Relaxed point defects in W7N28TiSi13 (R3)

Each is one defect in a periodic cell, named by the atoms that it adds and removes. Nearby atoms may have rearranged, and its site needn't be the most stable one. Unless it was free, the lattice is the bulk crystal's, which may come from another functional.

One N vacancy (N83Si39Ti3W21, net moment 1 μB), relaxed in r2SCAN:
146
Lattice="3.8412 2.2177 10.2441 3.8412 15.5242 10.2441 -19.2062 -11.0887 -20.4882" pbc="T T T"
Si -17.042 -9.181 -17.484
N -14.815 -7.284 -13.778
N -15.365 -4.434 -13.767
Si -15.359 -8.869 -13.279
Si -13.172 -6.97 -13.264
Si -15.912 -6.023 -13.263
Si -16.464 -3.167 -13.248
N -15.367 -8.871 -11.54
N -13.186 -6.97 -11.517
N -13.718 -4.118 -11.508
N -14.269 -1.267 -11.506
W -14.825 -7.308 -10.268
W -13.716 0.321 -10.252
W -12.626 -5.387 -10.249
W -15.361 -4.442 -10.249
W -13.171 -2.535 -10.245
N -13.202 -6.982 -8.998
N -10.969 -5.075 -8.99
N -13.718 -4.119 -8.995
N -11.524 -2.217 -8.987
N -14.273 -1.27 -8.995
N -12.073 0.634 -8.997
N -14.81 1.617 -9.002
Si -10.95 -5.108 -7.237
Si -13.74 -4.152 -7.24
Si -8.742 -3.171 -7.232
Si -9.31 -0.275 -7.24
Si -12.09 0.672 -7.242
Si -12.649 3.502 -7.24
Ti -11.524 -2.217 -7.065
N -12.597 -5.382 -6.761
N -8.25 -1.564 -6.759
N -13.729 0.302 -6.765
N -11.544 2.236 -6.764
N -10.311 -3.611 -6.678
N -13.338 -2.571 -6.683
N -10.926 -0.468 -6.682
N -12.112 5.088 -6.747
N -3.848 -2.22 -3.574
N -8.777 -3.166 -3.51
N -6.581 -1.267 -3.504
N -9.329 -0.316 -3.509
N -12.075 0.635 -3.505
N -7.133 1.584 -3.509
N -9.876 2.533 -3.512
N -12.625 3.487 -3.512
N -7.68 4.435 -3.524
N -10.424 5.385 -3.534
Si -7.137 -2.852 -2.999
Si -9.876 -1.899 -3.006
Si -4.96 -0.926 -2.971
Si -7.688 0.004 -3.005
Si -10.427 0.95 -3.008
Si -5.49 1.907 -3.006
Si -8.231 2.85 -3.008
Si -10.968 3.804 -3.021
Si -8.782 5.704 -3.02
N -7.131 -2.853 -1.257
N -4.931 -0.96 -1.253
N -7.68 -0.002 -1.261
N -2.736 0.934 -1.269
N -5.484 1.9 -1.261
N -8.229 2.852 -1.265
N -10.969 3.816 -1.274
N -6.036 4.754 -1.261
N -8.794 5.699 -1.274
N -6.589 7.603 -1.259
W -3.836 -2.212 0.011
W -6.585 -1.27 0.005
W -1.622 -0.311 -0.019
W -4.385 0.631 0
W -7.132 1.585 -0.001
W -2.182 2.519 -0.004
W -4.934 3.486 -0.003
W -7.688 4.436 -0.006
W -10.44 5.404 -0.025
W -5.49 6.335 0.001
W -8.25 7.285 -0.005
W -6.038 9.184 0.003
N -0.541 2.815 1.243
N -8.815 5.715 1.245
N -4.939 -0.949 1.257
N -2.714 0.929 1.252
N -5.486 1.91 1.251
N -3.275 3.793 1.253
N -6.038 4.753 1.25
N -3.839 6.652 1.259
N -6.6 7.594 1.253
N -4.387 9.505 1.259
Si -2.737 0.919 3.009
Si -0.541 2.807 2.999
Si -3.254 3.762 3.008
Si -6.066 4.735 3.004
Si -1.062 5.679 3.007
Si -6.633 7.591 3.008
Si -1.628 8.604 3.012
Si -4.389 9.539 3.013
Ti -3.837 6.652 3.181
N -2.185 2.485 3.499
N -4.906 3.514 3.494
N -0.001 4.399 3.48
N -0.586 7.297 3.496
N -6.027 9.146 3.498
N -3.817 11.098 3.488
N -1.773 -0.345 3.62
N 0.588 1.681 3.591
N -2.628 5.258 3.569
N -5.648 6.302 3.567
N -3.237 8.397 3.572
Ti -0.023 -0.006 4.419
N 2.191 1.896 6.715
N -0.552 2.847 6.738
N 1.646 4.75 6.73
N -1.095 5.704 6.737
N 1.098 7.603 6.738
N -1.645 8.554 6.739
N -4.389 9.506 6.728
N 0.546 10.457 6.743
N -2.19 11.405 6.743
Si 1.1 3.169 7.23
Si 0.551 6.018 7.239
Si -2.193 6.97 7.239
Si 0 8.864 7.243
Si -2.747 9.815 7.239
Si 2.197 10.77 7.245
Si -0.558 11.69 7.276
N 3.304 5.058 8.971
N 0.556 6.015 8.985
N 2.745 7.919 8.984
N 0.002 8.873 8.988
N 2.195 10.78 8.988
N -0.543 11.733 8.995
N 1.637 13.635 8.979
W 1.102 7.6 10.246
W 3.292 9.507 10.242
W 2.752 12.373 10.243
W 0.553 10.458 10.252
N 2.747 7.917 11.497
N 2.198 10.79 11.501
N 1.677 13.65 11.499
Si 4.894 9.823 13.246
Si 4.414 12.71 13.241
Si 1.671 13.638 13.257
N 2.785 12.387 13.744
N 5.018 14.185 13.835
Si 5.518 15.849 17.501
